Relaxed structures from a DFT study of CpH adsorbed on Si-terminated ZrSi2(021) (axes c < a < b)

They can include metastable forms and reference structures, such as a clean host or a free molecule. Learned potentials proposed many of the starting structures, and made any amorphous part.

A slab (C5H6Si36Zr18), relaxed in rev-vdW-DF2 with the first 30 atoms held:
65
Lattice="9.9472 0 0 -3.7619 9.2084 0 0 0 25" pbc="T T F"
Si 2.498 0.55 6
Si 4.559 3.619 6
Si 6.621 6.689 6
Si 7.399 1.712 6.352
Si -0.487 4.781 6.352
Si 1.575 7.851 6.352
Zr 9.669 0.187 7.045
Zr 1.783 3.256 7.045
Zr 3.845 6.326 7.045
Zr 4.782 1.242 7.301
Zr 6.844 4.311 7.301
Zr -1.041 7.381 7.301
Si -0.833 2.787 7.994
Si 1.229 5.856 7.994
Si 3.291 8.926 7.994
Si 2.007 0.879 8.345
Si 4.068 3.949 8.345
Si 6.13 7.018 8.345
Si 5.917 2.707 9.291
Si -1.969 5.777 9.291
Si 0.093 8.846 9.291
Si 8.756 0.8 9.642
Si 0.871 3.869 9.642
Si 2.932 6.939 9.642
Zr 3.141 2.345 10.335
Zr 5.202 5.414 10.335
Zr -2.683 8.484 10.335
Zr 6.14 0.33 10.591
Zr 8.202 3.4 10.591
Zr 0.316 6.469 10.591
Si 0.502 1.89 11.275
Si 2.561 4.95 11.283
Si 4.633 8.034 11.283
Si 5.432 3.026 11.629
Si -2.447 6.105 11.629
Si -0.425 9.194 11.646
Si 7.252 1.797 12.578
Si -0.621 4.885 12.578
Si 1.401 7.967 12.574
Si 4.332 5.999 12.983
Si 2.248 2.915 13.065
Si -3.548 9.094 13.065
Zr 4.569 1.382 13.608
Zr 6.689 4.416 13.579
Zr -1.252 7.526 13.609
Zr 1.683 5.593 13.823
Zr 3.706 8.605 13.822
Zr -0.384 2.485 13.868
Si 4.015 4.029 14.413
Si 6.034 7.037 14.414
Si 1.834 0.995 14.582
Si 7.02 1.93 14.913
Si -0.832 5.049 14.913
Si 1.124 8.153 14.885
H 6.352 4.642 16.206
C 4.103 4.668 16.295
C 5.472 6.712 16.296
C 3.263 5.892 16.426
C 4.021 7.022 16.426
H 2.169 5.872 16.518
H 3.623 8.042 16.519
C 5.513 5.203 16.663
H 3.775 3.824 16.922
H 6.127 7.335 16.924
H 5.656 5.107 17.757

A slab (C5H6Si36Zr18), relaxed in rev-vdW-DF2 with the first 30 atoms held:
65
Lattice="9.9472 0 0 -3.7619 9.2084 0 0 0 25" pbc="T T F"
Si 2.498 0.55 6
Si 4.559 3.619 6
Si 6.621 6.689 6
Si 7.399 1.712 6.352
Si -0.487 4.781 6.352
Si 1.575 7.851 6.352
Zr 9.669 0.187 7.045
Zr 1.783 3.256 7.045
Zr 3.845 6.326 7.045
Zr 4.782 1.242 7.301
Zr 6.844 4.311 7.301
Zr -1.041 7.381 7.301
Si -0.833 2.787 7.994
Si 1.229 5.856 7.994
Si 3.291 8.926 7.994
Si 2.007 0.879 8.345
Si 4.068 3.949 8.345
Si 6.13 7.018 8.345
Si 5.917 2.707 9.291
Si -1.969 5.777 9.291
Si 0.093 8.846 9.291
Si 8.756 0.8 9.642
Si 0.871 3.869 9.642
Si 2.932 6.939 9.642
Zr 3.141 2.345 10.335
Zr 5.202 5.414 10.335
Zr -2.683 8.484 10.335
Zr 6.14 0.33 10.591
Zr 8.202 3.4 10.591
Zr 0.316 6.469 10.591
Si 0.506 1.88 11.269
Si 2.575 4.96 11.269
Si 4.628 8.027 11.275
Si 5.414 3.032 11.65
Si -0.397 9.189 11.649
Si -2.491 6.127 11.654
Si 7.239 1.817 12.566
Si -0.663 4.899 12.556
Si 1.417 7.958 12.566
Si 2.27 2.93 13.002
Si 4.339 6.037 13.041
Si -3.587 9.047 13.04
Zr 6.627 4.462 13.623
Zr -1.263 7.524 13.623
Zr 4.616 1.353 13.678
Zr -0.401 2.515 13.771
Zr 1.644 5.558 13.772
Zr 3.736 8.626 13.869
Si 1.893 0.986 14.45
Si 3.927 4.012 14.452
Si 5.958 7.133 14.567
Si 7.086 1.977 14.897
Si -0.874 5.042 14.877
Si 1.211 8.039 14.896
H 1.25 3.617 16.002
C 2.08 1.564 16.339
C 3.465 3.614 16.34
C 2.022 3.095 16.585
C 3.507 1.272 16.704
C 4.268 2.398 16.703
H 1.353 1.003 16.946
H 3.864 0.28 16.975
H 5.321 2.439 16.976
H 3.712 4.496 16.95
H 1.783 3.256 17.654
